Relaxed structures: I4/mmm Ca4Sb2O(001) on P63/mmc WS2(0001)

5 cells of Ca4Sb2O(001) on 12 of WS2(0001), with [1-10] along [11-20]; the film is strained by −0.5% and −4.3% in the plane and +1.4% along its normal. The learned potential PET-MAD placed the film on the substrate, for up to three pairs of terminations. DFT then relaxed up to 6 Å on each side of the interface, with the rest of the substrate held and the rest of the film rigid, and the same atoms of each slab alone.

The interface (60 Ca, 15 O, 96 S, 30 Sb and 48 W atoms), relaxed in r2SCAN+rVV10:
249
Lattice="6.3348 0 0 -3.1674 16.4583 0 0 0 60.48" pbc="T T F"
S 1.585 0.913 6.93
S 4.752 0.913 6.93
S 0.001 3.656 6.93
S 3.169 3.656 6.93
S 1.585 6.399 6.93
S 4.752 6.399 6.93
S 0.001 9.143 6.93
S 3.169 9.143 6.93
S -1.583 11.886 6.93
S 1.585 11.886 6.93
S 0.001 14.629 6.93
S 3.169 14.629 6.93
W 0 1.827 8.492
W 3.167 1.827 8.492
W 1.583 4.57 8.492
W 4.751 4.57 8.492
W 0 7.314 8.492
W 3.167 7.314 8.492
W -1.584 10.056 8.492
W 1.583 10.056 8.492
W 0 12.8 8.492
W 3.167 12.8 8.492
W -1.584 15.543 8.492
W 1.583 15.543 8.492
S 1.584 0.914 10.054
S 4.751 0.914 10.054
S 0 3.657 10.054
S 3.167 3.657 10.054
S 1.584 6.4 10.054
S 4.751 6.4 10.054
S 0 9.143 10.054
S 3.168 9.143 10.054
S -1.584 11.886 10.054
S 1.584 11.886 10.054
S 0 14.63 10.054
S 3.168 14.63 10.054
S 0 1.829 13.107
S 3.167 1.829 13.107
S 1.584 4.572 13.107
S 4.751 4.572 13.107
S 0 7.315 13.107
S 3.167 7.315 13.107
S -1.584 10.058 13.107
S 1.584 10.058 13.107
S 0 12.801 13.107
S 3.167 12.801 13.107
S -1.584 15.544 13.107
S 1.584 15.544 13.107
W 1.584 0.914 14.669
W 4.751 0.914 14.669
W 0 3.657 14.669
W 3.167 3.657 14.669
W 1.584 6.401 14.669
W 4.751 6.401 14.669
W 0 9.143 14.669
W 3.167 9.143 14.669
W -1.584 11.887 14.669
W 1.584 11.887 14.669
W 0 14.63 14.669
W 3.167 14.63 14.669
S 0 1.829 16.23
S 3.167 1.829 16.23
S 1.584 4.572 16.23
S 4.751 4.572 16.23
S 0 7.315 16.23
S 3.167 7.315 16.23
S -1.584 10.058 16.23
S 1.584 10.058 16.23
S 0 12.801 16.23
S 3.167 12.801 16.23
S -1.584 15.544 16.23
S 1.584 15.544 16.23
S 1.584 0.914 19.316
S 4.751 0.914 19.316
S 0 3.657 19.316
S 3.167 3.657 19.316
S 1.584 6.401 19.316
S 4.751 6.401 19.316
S 0 9.143 19.316
S 3.167 9.143 19.316
S -1.584 11.887 19.316
S 1.584 11.887 19.316
S 0 14.63 19.316
S 3.167 14.63 19.316
W 0 1.829 20.878
W 3.167 1.829 20.878
W 1.584 4.572 20.878
W 4.751 4.572 20.878
W 0 7.315 20.878
W 3.167 7.315 20.878
W -1.584 10.058 20.878
W 1.584 10.058 20.878
W 0 12.801 20.878
W 3.167 12.801 20.878
W -1.584 15.544 20.878
W 1.584 15.544 20.878
S 1.584 0.914 22.44
S 4.751 0.914 22.44
S 0 3.657 22.44
S 3.167 3.657 22.44
S 1.584 6.401 22.44
S 4.751 6.401 22.44
S 0 9.143 22.44
S 3.167 9.143 22.44
S -1.584 11.887 22.44
S 1.584 11.887 22.44
S 0 14.63 22.44
S 3.167 14.63 22.44
S 3.148 1.831 25.532
S -0.02 12.792 25.534
S 1.578 15.545 25.537
S -0.012 1.844 25.564
S 1.561 4.58 25.566
S 4.74 4.578 25.558
S -0.016 7.316 25.566
S 3.151 7.32 25.572
S -1.61 10.059 25.571
S 1.572 10.055 25.561
S 3.154 12.808 25.571
S -1.611 15.551 25.553
W 1.58 0.922 27.118
W 4.725 0.915 27.102
W -0.021 3.669 27.137
W 3.154 3.651 27.109
W 1.57 6.405 27.133
W 4.733 6.399 27.131
W -0.016 9.15 27.118
W 3.144 9.142 27.145
W -1.589 11.894 27.129
W 1.556 11.89 27.115
W -0.012 14.627 27.086
W 3.145 14.642 27.134
S -0.022 1.824 28.693
S 3.159 1.829 28.668
S 1.582 4.569 28.701
S 4.719 4.568 28.699
S -0.02 7.323 28.698
S 3.155 7.306 28.712
S -1.599 10.064 28.706
S 1.557 10.071 28.699
S -0.012 12.82 28.668
S 3.146 12.806 28.702
S -1.582 15.547 28.688
S 1.547 15.552 28.673
Ca -0.391 8.974 31.384
Ca 2.757 5.689 31.478
Ca -0.415 15.549 31.728
Ca -0.395 2.399 31.763
Ca 2.773 12.247 31.771
Sb 2.763 2.434 32.101
Sb -0.403 5.717 32.095
Sb 2.771 8.939 32.104
Sb -0.402 12.209 32.099
Sb 2.765 15.552 32.105
O -0.403 2.397 34.291
O 2.765 12.25 34.293
O -0.404 15.552 34.277
Ca 1.182 0.75 34.389
Ca 4.346 0.749 34.383
Ca 1.185 4.065 34.413
Ca 4.341 4.062 34.41
Ca 1.181 7.33 34.426
Ca 4.353 7.327 34.425
Ca -1.978 10.581 34.416
Ca 1.172 10.584 34.413
Ca -1.985 13.897 34.392
Ca 1.179 13.898 34.385
O 2.764 5.687 34.591
O -0.402 8.964 34.649
Sb 2.765 2.387 36.707
Sb -0.402 5.678 36.707
Sb 2.765 8.97 36.707
Sb -0.402 12.262 36.707
Sb 2.765 15.553 36.707
Ca -0.403 2.386 37.16
Ca 2.765 5.678 37.16
Ca -0.403 8.969 37.16
Ca 2.765 12.261 37.16
Ca -0.403 15.553 37.16
Ca 2.764 2.388 39.896
Ca -0.404 5.679 39.896
Ca 2.764 8.971 39.896
Ca -0.403 12.263 39.896
Ca 2.764 15.554 39.896
Sb -0.404 2.387 40.352
Sb 2.764 5.679 40.352
Sb -0.403 8.971 40.352
Sb 2.764 12.262 40.352
Sb -0.403 15.554 40.352
Ca 1.182 0.741 42.65
Ca 4.349 4.033 42.65
Ca 1.182 7.325 42.65
Ca -1.986 10.616 42.65
Ca 1.182 13.908 42.65
Ca 4.347 0.741 42.65
O 2.764 2.388 42.651
Ca 1.18 4.032 42.65
O -0.403 5.68 42.651
Ca 4.347 7.324 42.65
O 2.764 8.972 42.651
Ca 1.18 10.616 42.65
O -0.404 12.263 42.651
Ca -1.988 13.907 42.65
O 2.764 15.555 42.651
Sb -0.403 2.387 44.949
Sb 2.765 5.678 44.949
Sb -0.402 8.97 44.949
Sb 2.765 12.262 44.949
Sb -0.403 15.553 44.949
Ca 2.765 2.386 45.403
Ca -0.403 5.678 45.403
Ca 2.764 8.969 45.403
Ca -0.403 12.261 45.403
Ca 2.764 15.553 45.403
Ca -0.403 2.388 48.138
Ca 2.764 5.679 48.138
Ca -0.404 8.971 48.138
Ca 2.764 12.263 48.138
Ca -0.403 15.554 48.138
Sb 2.764 2.387 48.594
Sb -0.404 5.679 48.594
Sb 2.764 8.971 48.594
Sb -0.403 12.262 48.594
Sb 2.764 15.554 48.594
Ca 1.181 0.74 50.901
Ca 4.348 0.739 50.901
Ca 1.181 4.03 50.901
Ca 4.348 4.032 50.901
Ca 1.181 7.324 50.901
Ca 4.348 7.322 50.901
Ca -1.986 10.615 50.901
Ca 1.181 10.614 50.901
Ca -1.987 13.906 50.901
Ca 1.181 13.907 50.901
O -0.403 2.387 50.968
O 2.765 5.678 50.968
O -0.403 8.97 50.968
O 2.765 12.262 50.968
O -0.403 15.553 50.968
Sb 2.764 2.387 53.224
Sb -0.404 5.679 53.224
Sb 2.764 8.97 53.224
Sb -0.404 12.262 53.224
Sb 2.764 15.554 53.224
Ca -0.403 2.386 53.49
Ca 2.764 5.678 53.49
Ca -0.403 8.97 53.49
Ca 2.764 12.261 53.49
Ca -0.403 15.553 53.49

The strained slab of I4/mmm Ca4Sb2O(001) alone (60 Ca, 15 O and 30 Sb atoms), relaxed in r2SCAN+rVV10:
105
Lattice="6.3348 0 0 -3.1674 16.4583 0 0 0 35.84" pbc="T T F"
Ca -0.43 2.384 7.075
Ca 2.739 5.677 7.077
Ca -0.429 8.969 7.077
Ca 2.738 12.261 7.077
Ca -0.432 15.552 7.077
Sb 2.736 2.385 7.34
Sb -0.429 5.679 7.341
Sb 2.737 8.969 7.342
Sb -0.431 12.262 7.342
Sb 2.735 15.554 7.342
O -0.43 2.385 9.593
O 2.738 5.677 9.594
O -0.429 8.968 9.594
O 2.738 12.26 9.595
O -0.428 15.553 9.596
Ca 1.155 0.739 9.667
Ca 4.322 0.74 9.668
Ca 1.155 4.031 9.665
Ca 4.322 4.03 9.666
Ca 1.155 7.323 9.666
Ca 4.323 7.322 9.667
Ca -2.013 10.614 9.666
Ca 1.155 10.614 9.668
Ca -2.012 13.906 9.667
Ca 1.154 13.906 9.668
Sb 2.738 2.387 11.982
Sb -0.43 5.678 11.982
Sb 2.738 8.97 11.982
Sb -0.43 12.262 11.982
Sb 2.738 15.553 11.982
Ca -0.43 2.386 12.436
Ca 2.737 5.678 12.436
Ca -0.43 8.969 12.436
Ca 2.737 12.261 12.436
Ca -0.43 15.553 12.436
Ca 2.737 2.388 15.171
Ca -0.431 5.68 15.171
Ca 2.737 8.971 15.171
Ca -0.431 12.263 15.171
Ca 2.737 15.555 15.171
Sb -0.431 2.387 15.627
Sb 2.737 5.679 15.627
Sb -0.431 8.971 15.627
Sb 2.737 12.262 15.627
Sb -0.431 15.554 15.627
Ca 1.155 0.741 17.925
Ca 4.32 0.741 17.926
O 2.737 2.389 17.927
Ca 1.153 4.032 17.926
Ca 4.322 4.033 17.925
O -0.431 5.68 17.927
Ca 1.155 7.325 17.925
Ca 4.32 7.324 17.926
O 2.737 8.972 17.927
Ca -2.013 10.616 17.925
Ca 1.153 10.616 17.926
O -0.431 12.264 17.927
Ca -2.015 13.907 17.926
Ca 1.155 13.908 17.925
O 2.737 15.555 17.927
Sb -0.43 2.387 20.225
Sb 2.738 5.678 20.225
Sb -0.43 8.97 20.225
Sb 2.738 12.262 20.225
Sb -0.43 15.553 20.225
Ca 2.737 2.386 20.679
Ca -0.43 5.678 20.679
Ca 2.737 8.969 20.679
Ca -0.43 12.261 20.679
Ca 2.737 15.553 20.679
Ca -0.431 2.388 23.414
Ca 2.737 5.68 23.414
Ca -0.431 8.971 23.414
Ca 2.737 12.263 23.414
Ca -0.431 15.555 23.414
Sb 2.737 2.387 23.87
Sb -0.431 5.679 23.87
Sb 2.737 8.971 23.87
Sb -0.431 12.262 23.87
Sb 2.737 15.554 23.87
Ca 1.154 0.74 26.176
Ca 4.321 0.739 26.176
O -0.43 2.387 26.243
Ca 1.153 4.031 26.176
Ca 4.321 4.032 26.176
O 2.738 5.678 26.243
Ca 1.154 7.324 26.176
Ca 4.321 7.322 26.176
O -0.43 8.97 26.243
Ca -2.014 10.615 26.176
Ca 1.153 10.614 26.176
O 2.738 12.262 26.243
Ca -2.014 13.906 26.176
Ca 1.154 13.907 26.176
O -0.43 15.553 26.243
Sb 2.736 2.387 28.5
Sb -0.431 5.679 28.5
Sb 2.736 8.97 28.5
Sb -0.431 12.262 28.5
Sb 2.737 15.554 28.5
Ca -0.43 2.386 28.765
Ca 2.737 5.678 28.765
Ca -0.43 8.97 28.765
Ca 2.737 12.261 28.765
Ca -0.43 15.553 28.765
